Relaxed structures: MgS0.0625Te0.9375/Cd0.25Mg0.75Te on CdTe(001)

Each layer is strained to the substrate's lattice, and an alloy is one quasirandom cell.

A superlattice of the two layers (Cd7Mg41S2Te46), relaxed in r2SCAN:
96
Lattice="9.232 0 0 0 9.232 0 0 0 37.8405" pbc="T T T"
Mg 0.018 4.615 0.74
Mg 4.592 4.615 0.743
Mg 0.197 0.001 0.902
Mg 4.422 0.001 0.908
S 2.308 0 2.293
Te 6.927 0.001 2.254
Te 2.305 4.615 2.328
Te 6.923 4.616 2.293
Mg 2.308 2.117 3.688
Mg 2.308 7.115 3.686
Mg 6.925 2.291 3.839
Mg 6.925 6.941 3.838
Te 0.042 2.28 5.346
Te 4.575 2.279 5.346
Te 0.042 6.952 5.345
Te 4.575 6.953 5.345
Mg 0.018 4.616 6.911
Mg 4.599 4.616 6.911
Mg 4.618 0 6.957
Mg 9.229 0 6.957
Te 2.307 0 8.523
Te 6.924 0 8.534
Te 2.309 4.616 8.515
Te 6.925 4.616 8.524
Mg 2.306 2.309 10.091
Mg 6.925 2.291 10.138
Mg 2.306 6.922 10.091
Mg 6.925 6.941 10.138
Te 0.029 2.267 11.703
Te 4.587 2.265 11.698
Te 0.029 6.965 11.703
Te 4.587 6.967 11.699
Mg 0.018 4.616 13.213
Mg 4.589 4.616 13.201
Mg 0.192 0 13.362
Mg 4.424 0 13.36
S 2.31 0 14.749
Te 6.923 0 14.711
Te 6.916 4.615 14.747
Te 2.309 4.615 14.793
Mg 2.315 2.111 16.143
Mg 2.315 7.12 16.141
Mg 6.916 2.29 16.295
Mg 6.915 6.942 16.294
Te 0.042 2.307 17.781
Te 4.571 2.275 17.81
Te 0.042 6.922 17.78
Te 4.571 6.955 17.81
Mg 4.623 -0.001 19.422
Mg 0.021 4.614 19.377
Mg 4.593 4.615 19.37
Cd 9.214 9.23 19.432
Te 2.334 0.001 21.021
Te 2.309 4.616 20.977
Te 6.922 4.615 20.951
Te 6.888 0.002 21.057
Mg 6.924 2.332 22.604
Cd 2.31 6.915 22.649
Mg 6.925 6.901 22.597
Cd 2.31 2.318 22.651
Te 4.662 6.917 24.248
Te 9.189 6.919 24.244
Te 4.659 2.316 24.254
Te 9.192 2.314 24.25
Mg 4.627 4.618 25.838
Mg 9.221 4.618 25.837
Mg 4.628 9.231 25.829
Mg 9.22 9.231 25.83
Te 6.923 4.618 27.434
Te 2.309 4.652 27.401
Te 2.309 9.202 27.403
Te 6.924 9.23 27.436
Cd 2.315 2.314 29.028
Mg 6.918 2.31 29.015
Mg 2.313 6.923 29.041
Mg 6.917 6.922 29.024
Te 9.195 2.345 30.632
Te 4.624 6.914 30.631
Te 9.222 6.884 30.607
Te 4.655 2.317 30.657
Mg 4.633 9.224 32.211
Cd 9.205 9.224 32.227
Mg 4.647 4.623 32.254
Mg 9.201 4.623 32.262
Te 2.335 -0.001 33.792
Te 2.31 4.618 33.785
Te 6.923 4.619 33.915
Te 6.885 9.228 33.872
Cd 2.311 2.31 35.44
Cd 2.311 6.923 35.444
Mg 6.924 2.279 35.487
Mg 6.924 6.952 35.494
Te 0.003 2.257 37.086
Te 4.616 2.258 37.094
Te 0.004 6.974 37.091
Te 4.615 6.973 37.098
